Relaxed crystal structures

HfTiNb2 (Fm-3m), relaxed in r2SCAN:
{"group": "Fm-3m", "cell": {"a": 6.686}, "sites": [["Nb", "8c", 0.25, 0.25, 0.25], ["Hf", "4a", 0, 0, 0], ["Ti", "4b", 0.5, 0.5, 0.5]]}

HfTaNb4 (P-3m1), relaxed in r2SCAN:
{"group": "P-3m1", "cell": {"a": 4.669, "c": 5.925}, "sites": [["Hf", "1a", 0, 0, 0], ["Ta", "1b", 0, 0, 0.5], ["Nb", "2d", "1/3", "2/3", 0.1911], ["Nb", "2d", "1/3", "2/3", 0.6776]]}

HfNb4Mo (P-3m1), relaxed in r2SCAN:
{"group": "P-3m1", "cell": {"a": 4.747, "c": 5.555}, "sites": [["Hf", "1a", 0, 0, 0], ["Mo", "1b", 0, 0, 0.5], ["Nb", "2d", "1/3", "2/3", 0.1721], ["Nb", "2d", "1/3", "2/3", 0.6662]]}

HfMoB4 (P6/mmm), relaxed in r2SCAN:
{"group": "P6/mmm", "cell": {"a": 3.104, "c": 6.674}, "sites": [["Hf", "1a", 0, 0, 0], ["Mo", "1b", 0, 0, 0.5], ["B", "4h", "1/3", "2/3", 0.2561]]}

HfTaNb4 (P4/mmm), no spin, relaxed in r2SCAN:
{"group": "P4/mmm", "cell": {"a": 3.338, "c": 10.05}, "sites": [["Hf", "1a", 0, 0, 0], ["Nb", "2h", 0.5, 0.5, 0.1846], ["Nb", "2g", 0, 0, 0.3348], ["Ta", "1d", 0.5, 0.5, 0.5]]}

HfTaNb4 (P4/mmm), relaxed in r2SCAN:
{"group": "P4/mmm", "cell": {"a": 3.338, "c": 10.05}, "sites": [["Hf", "1a", 0, 0, 0], ["Nb", "2h", 0.5, 0.5, 0.1845], ["Nb", "2g", 0, 0, 0.3347], ["Ta", "1d", 0.5, 0.5, 0.5]]}

HfTaNb4 (P2/m), relaxed in r2SCAN:
{"group": "P2/m", "cell": {"a": 2.935, "b": 4.709, "c": 8.105, "beta": 89.6}, "sites": [["Hf", "1a", 0, 0, 0], ["Ta", "1f", 0, 0.5, 0.5], ["Nb", "2n", 0.3827, 0.5, 0.174], ["Nb", "2m", 0.6474, 0, 0.34]]}

HfTaNb4 (Pm), relaxed in r2SCAN:
{"group": "Pm", "cell": {"a": 2.921, "b": 4.665, "c": 8.211, "beta": 90.04}, "sites": [["Hf", "1a", 0, 0, 0], ["Nb", "1b", 0.0016, 0.5, 0.4984], ["Nb", "1b", 0.3537, 0.5, 0.1732], ["Nb", "1b", 0.6047, 0.5, 0.8267], ["Ta", "1a", 0.6413, 0, 0.3376], ["Nb", "1a", 0.324, 0, 0.6605]]}
